Relaxed surfaces of CaLaMnNbO6 (Pc)

Miller indices refer to the conventional cell with roughly a = 5.6 Å, b = 5.8 Å, c = 9.8 Å, beta = 124.8°. A slab's termination, or an adsorbate's site, needn't be the most stable one. Unless it was free, the lattice is the bulk crystal's, which may come from another functional.

A (010) slab with H added as an adsorbate (8 Ca, 1 H, 8 La, 8 Mn, 8 Nb and 48 O atoms, net moment 1 μB), relaxed in r2SCAN with the first 56 atoms held:
81
Lattice="5.5698 0 0 -0.0422 15.9181 0 0 0 27.5276" pbc="T T F"
O 1.037 1.469 6.743
O 1.015 9.428 6.743
O 3.794 2.314 7.348
O 3.773 10.274 7.348
La 2.694 0.298 7.963
Nb 5.537 2.166 8.038
La 2.673 8.257 7.963
Nb 5.516 10.125 8.038
O 0.453 4.036 8.104
O 0.432 11.995 8.104
Mn 5.547 5.981 8.405
O 4.98 7.885 8.385
Mn 5.526 13.94 8.405
O 4.959 15.845 8.385
Ca 2.736 3.846 8.696
Ca 2.715 11.805 8.696
O 1.8 6.324 9.229
O 1.779 14.283 9.229
O 1.495 1.684 9.39
O 1.474 9.643 9.39
O 4.271 5.475 9.899
O 4.25 13.434 9.899
O 4.439 2.311 9.96
O 4.418 10.27 9.96
Ca 5.52 0.222 10.713
Ca 5.499 8.181 10.713
O 2.161 4.063 10.919
O 2.139 12.022 10.919
Nb 2.681 6.016 11.026
Nb 2.66 13.975 11.026
Mn 2.704 2.009 11.158
O 3.229 7.885 11.218
Mn 2.683 9.968 11.158
O 3.208 15.844 11.218
La 5.409 3.947 11.334
La 5.388 11.906 11.334
O 1.029 6.382 12.009
O 1.008 14.342 12.009
O 0.956 1.589 12.373
O 0.935 9.548 12.373
O 3.73 5.568 12.655
O 3.709 13.528 12.655
O 3.825 2.403 13.019
O 3.804 10.362 13.019
La 2.613 7.926 13.693
La 2.592 15.885 13.693
O 0.456 3.906 13.809
O 0.435 11.865 13.809
Mn 5.477 5.988 13.871
Mn 5.456 13.947 13.871
Nb 5.477 2.036 14.002
Nb 5.456 9.996 14.002
O 4.956 0.084 14.109
O 4.935 8.043 14.109
Ca 2.725 4.201 14.316
Ca 2.704 12.161 14.316
O 1.5 1.488 15.138
O 1.647 6.285 15.051
O 1.455 9.495 15.107
O 1.653 14.244 15.067
O 4.258 5.659 15.61
O 4.287 13.598 15.654
O 4.601 2.354 15.797
O 4.44 10.297 15.802
Ca 5.527 15.744 16.329
Ca 5.541 7.939 16.4
Mn 2.787 2.006 16.622
O 2.239 11.805 16.589
O 2.221 3.919 16.651
Mn 2.683 9.963 16.666
O 3.204 8.072 16.824
O 3.277 0.042 16.944
La 5.477 4.311 17.042
Nb 2.748 6.176 16.954
Nb 2.773 14.094 16.984
La 5.48 12.153 17.109
O 1.017 6.316 17.659
H 1.382 9.752 17.706
O 1.017 14.18 17.661
O 3.835 5.526 18.254
O 3.816 13.36 18.28

A (010) slab with H added as an adsorbate (8 Ca, 1 H, 8 La, 8 Mn, 8 Nb and 48 O atoms, net moment 1 μB), relaxed in r2SCAN with the first 56 atoms held:
81
Lattice="5.5698 0 0 -0.0422 15.9181 0 0 0 27.5276" pbc="T T F"
O 1.037 1.469 6.743
O 1.015 9.428 6.743
O 3.794 2.314 7.348
O 3.773 10.274 7.348
La 2.694 0.298 7.963
Nb 5.537 2.166 8.038
La 2.673 8.257 7.963
Nb 5.516 10.125 8.038
O 0.453 4.036 8.104
O 0.432 11.995 8.104
Mn 5.547 5.981 8.405
O 4.98 7.885 8.385
Mn 5.526 13.94 8.405
O 4.959 15.845 8.385
Ca 2.736 3.846 8.696
Ca 2.715 11.805 8.696
O 1.8 6.324 9.229
O 1.779 14.283 9.229
O 1.495 1.684 9.39
O 1.474 9.643 9.39
O 4.271 5.475 9.899
O 4.25 13.434 9.899
O 4.439 2.311 9.96
O 4.418 10.27 9.96
Ca 5.52 0.222 10.713
Ca 5.499 8.181 10.713
O 2.161 4.063 10.919
O 2.139 12.022 10.919
Nb 2.681 6.016 11.026
Nb 2.66 13.975 11.026
Mn 2.704 2.009 11.158
O 3.229 7.885 11.218
Mn 2.683 9.968 11.158
O 3.208 15.844 11.218
La 5.409 3.947 11.334
La 5.388 11.906 11.334
O 1.029 6.382 12.009
O 1.008 14.342 12.009
O 0.956 1.589 12.373
O 0.935 9.548 12.373
O 3.73 5.568 12.655
O 3.709 13.528 12.655
O 3.825 2.403 13.019
O 3.804 10.362 13.019
La 2.613 7.926 13.693
La 2.592 15.885 13.693
O 0.456 3.906 13.809
O 0.435 11.865 13.809
Mn 5.477 5.988 13.871
Mn 5.456 13.947 13.871
Nb 5.477 2.036 14.002
Nb 5.456 9.996 14.002
O 4.956 0.084 14.109
O 4.935 8.043 14.109
Ca 2.725 4.201 14.316
Ca 2.704 12.161 14.316
O 1.614 14.234 15.042
O 1.647 6.296 15.056
O 1.467 9.458 15.134
O 1.497 1.523 15.189
O 4.233 13.623 15.617
O 4.535 2.362 15.734
O 4.249 5.625 15.667
O 4.558 10.311 15.799
Ca 5.476 7.79 16.335
Ca 5.455 15.825 16.349
O 2.15 3.822 16.592
Mn 2.735 9.969 16.623
Mn 2.745 2.021 16.668
O 2.176 11.887 16.651
O 3.182 0.092 16.785
O 3.187 8.005 16.928
Nb 2.693 14.125 16.95
Nb 2.695 6.143 16.976
La 5.425 12.257 17.06
La 5.356 4.195 17.162
O 0.944 6.229 17.654
O 0.961 14.274 17.656
H 3.441 2.302 18.115
O 3.726 5.443 18.296
O 3.784 13.486 18.255

A (010) slab (8 Ca, 8 La, 8 Mn, 8 Nb and 48 O atoms), relaxed in r2SCAN with the first 56 atoms held:
80
Lattice="5.5698 0 0 -0.0422 15.9181 0 0 0 27.5276" pbc="T T F"
O 1.037 1.469 6.743
O 1.015 9.428 6.743
O 3.794 2.314 7.348
O 3.773 10.274 7.348
La 2.694 0.298 7.963
Nb 5.537 2.166 8.038
La 2.673 8.257 7.963
Nb 5.516 10.125 8.038
O 0.453 4.036 8.104
O 0.432 11.995 8.104
Mn 5.547 5.981 8.405
O 4.98 7.885 8.385
Mn 5.526 13.94 8.405
O 4.959 15.845 8.385
Ca 2.736 3.846 8.696
Ca 2.715 11.805 8.696
O 1.8 6.324 9.229
O 1.779 14.283 9.229
O 1.495 1.684 9.39
O 1.474 9.643 9.39
O 4.271 5.475 9.899
O 4.25 13.434 9.899
O 4.439 2.311 9.96
O 4.418 10.27 9.96
Ca 5.52 0.222 10.713
Ca 5.499 8.181 10.713
O 2.161 4.063 10.919
O 2.139 12.022 10.919
Nb 2.681 6.016 11.026
Nb 2.66 13.975 11.026
Mn 2.704 2.009 11.158
O 3.229 7.885 11.218
Mn 2.683 9.968 11.158
O 3.208 15.844 11.218
La 5.409 3.947 11.334
La 5.388 11.906 11.334
O 1.029 6.382 12.009
O 1.008 14.342 12.009
O 0.956 1.589 12.373
O 0.935 9.548 12.373
O 3.73 5.568 12.655
O 3.709 13.528 12.655
O 3.825 2.403 13.019
O 3.804 10.362 13.019
La 2.613 7.926 13.693
La 2.592 15.885 13.693
O 0.456 3.906 13.809
O 0.435 11.865 13.809
Mn 5.477 5.988 13.871
Mn 5.456 13.947 13.871
Nb 5.477 2.036 14.002
Nb 5.456 9.996 14.002
O 4.956 0.084 14.109
O 4.935 8.043 14.109
Ca 2.725 4.201 14.316
Ca 2.704 12.161 14.316
O 1.496 1.494 15.13
O 1.644 6.289 15.069
O 1.476 9.456 15.129
O 1.623 14.248 15.067
O 4.27 5.662 15.636
O 4.249 13.622 15.639
O 4.593 2.346 15.798
O 4.575 10.301 15.8
Ca 5.511 7.824 16.332
Ca 5.488 15.784 16.335
Mn 2.772 2.002 16.626
O 2.208 3.907 16.644
Mn 2.752 9.96 16.623
O 2.188 11.867 16.643
O 3.247 0.057 16.925
O 3.229 8.013 16.92
Nb 2.742 6.143 16.99
Nb 2.721 14.104 16.991
La 5.467 4.276 17.065
La 5.448 12.235 17.064
O 1 6.293 17.68
O 0.977 14.25 17.68
O 3.812 5.449 18.285
O 3.792 13.407 18.284

A (010) slab (8 Ca, 8 La, 8 Mn, 8 Nb and 48 O atoms), relaxed in HSE06+D4 with the first 56 atoms held:
80
Lattice="5.5698 0 0 -0.0422 15.9181 0 0 0 27.5276" pbc="T T F"
O 1.037 1.469 6.743
O 1.015 9.428 6.743
O 3.794 2.314 7.348
O 3.773 10.274 7.348
La 2.694 0.298 7.963
Nb 5.537 2.166 8.038
La 2.673 8.257 7.963
Nb 5.516 10.125 8.038
O 0.453 4.036 8.104
O 0.432 11.995 8.104
Mn 5.547 5.981 8.405
O 4.98 7.885 8.385
Mn 5.526 13.94 8.405
O 4.959 15.845 8.385
Ca 2.736 3.846 8.696
Ca 2.715 11.805 8.696
O 1.8 6.324 9.229
O 1.779 14.283 9.229
O 1.495 1.684 9.39
O 1.474 9.643 9.39
O 4.271 5.475 9.899
O 4.25 13.434 9.899
O 4.439 2.311 9.96
O 4.418 10.27 9.96
Ca 5.52 0.222 10.713
Ca 5.499 8.181 10.713
O 2.161 4.063 10.919
O 2.139 12.022 10.919
Nb 2.681 6.016 11.026
Nb 2.66 13.975 11.026
Mn 2.704 2.009 11.158
O 3.229 7.885 11.218
Mn 2.683 9.968 11.158
O 3.208 15.844 11.218
La 5.409 3.947 11.334
La 5.388 11.906 11.334
O 1.029 6.382 12.009
O 1.008 14.342 12.009
O 0.956 1.589 12.373
O 0.935 9.548 12.373
O 3.73 5.568 12.655
O 3.709 13.528 12.655
O 3.825 2.403 13.019
O 3.804 10.362 13.019
La 2.613 7.926 13.693
La 2.592 15.885 13.693
O 0.456 3.906 13.809
O 0.435 11.865 13.809
Mn 5.477 5.988 13.871
Mn 5.456 13.947 13.871
Nb 5.477 2.036 14.002
Nb 5.456 9.996 14.002
O 4.956 0.084 14.109
O 4.935 8.043 14.109
Ca 2.725 4.201 14.316
Ca 2.704 12.161 14.316
O 1.487 1.481 15.105
O 1.666 6.296 15.059
O 1.466 9.44 15.105
O 1.645 14.255 15.059
O 4.269 5.658 15.63
O 4.248 13.617 15.63
O 4.629 2.351 15.788
O 4.608 10.31 15.788
Ca 5.51 7.813 16.312
Ca 5.489 15.772 16.312
Mn 2.786 1.994 16.585
O 2.196 3.919 16.621
Mn 2.765 9.953 16.585
O 2.175 11.878 16.621
O 3.265 0.032 16.908
O 3.244 7.991 16.908
La 5.48 4.3 17.026
Nb 2.748 6.138 16.968
La 5.459 12.259 17.026
Nb 2.727 14.097 16.968
O 1.015 6.297 17.652
O 0.994 14.256 17.652
O 3.811 5.436 18.248
O 3.79 13.395 18.248

A (010) slab with H added as an adsorbate (8 Ca, 1 H, 8 La, 8 Mn, 8 Nb and 48 O atoms, net moment 1 μB), relaxed in HSE06+D4 with the first 56 atoms held:
81
Lattice="5.5698 0 0 -0.0422 15.9181 0 0 0 27.5276" pbc="T T F"
O 1.037 1.469 6.743
O 1.015 9.428 6.743
O 3.794 2.314 7.348
O 3.773 10.274 7.348
La 2.694 0.298 7.963
Nb 5.537 2.166 8.038
La 2.673 8.257 7.963
Nb 5.516 10.125 8.038
O 0.453 4.036 8.104
O 0.432 11.995 8.104
Mn 5.547 5.981 8.405
O 4.98 7.885 8.385
Mn 5.526 13.94 8.405
O 4.959 15.845 8.385
Ca 2.736 3.846 8.696
Ca 2.715 11.805 8.696
O 1.8 6.324 9.229
O 1.779 14.283 9.229
O 1.495 1.684 9.39
O 1.474 9.643 9.39
O 4.271 5.475 9.899
O 4.25 13.434 9.899
O 4.439 2.311 9.96
O 4.418 10.27 9.96
Ca 5.52 0.222 10.713
Ca 5.499 8.181 10.713
O 2.161 4.063 10.919
O 2.139 12.022 10.919
Nb 2.681 6.016 11.026
Nb 2.66 13.975 11.026
Mn 2.704 2.009 11.158
O 3.229 7.885 11.218
Mn 2.683 9.968 11.158
O 3.208 15.844 11.218
La 5.409 3.947 11.334
La 5.388 11.906 11.334
O 1.029 6.382 12.009
O 1.008 14.342 12.009
O 0.956 1.589 12.373
O 0.935 9.548 12.373
O 3.73 5.568 12.655
O 3.709 13.528 12.655
O 3.825 2.403 13.019
O 3.804 10.362 13.019
La 2.613 7.926 13.693
La 2.592 15.885 13.693
O 0.456 3.906 13.809
O 0.435 11.865 13.809
Mn 5.477 5.988 13.871
Mn 5.456 13.947 13.871
Nb 5.477 2.036 14.002
Nb 5.456 9.996 14.002
O 4.956 0.084 14.109
O 4.935 8.043 14.109
Ca 2.725 4.201 14.316
Ca 2.704 12.161 14.316
O 1.668 6.291 15.041
O 1.489 1.471 15.117
O 1.446 9.486 15.081
O 1.68 14.247 15.06
O 4.25 5.657 15.603
O 4.289 13.586 15.65
O 4.632 2.364 15.785
O 4.458 10.297 15.79
Ca -0.036 15.725 16.309
Ca 5.54 7.94 16.382
Mn 2.799 2 16.584
O 2.208 3.935 16.632
Mn 2.689 9.956 16.642
O 2.236 11.794 16.564
O 3.21 8.066 16.799
O 3.296 0.015 16.933
Nb 2.75 6.179 16.928
La 5.485 4.341 17.004
Nb 2.784 14.084 16.964
La 5.496 12.164 17.069
O 1.029 6.328 17.627
O 1.037 14.172 17.632
H 1.393 9.751 17.683
O 3.832 5.531 18.216
O 3.819 13.34 18.243
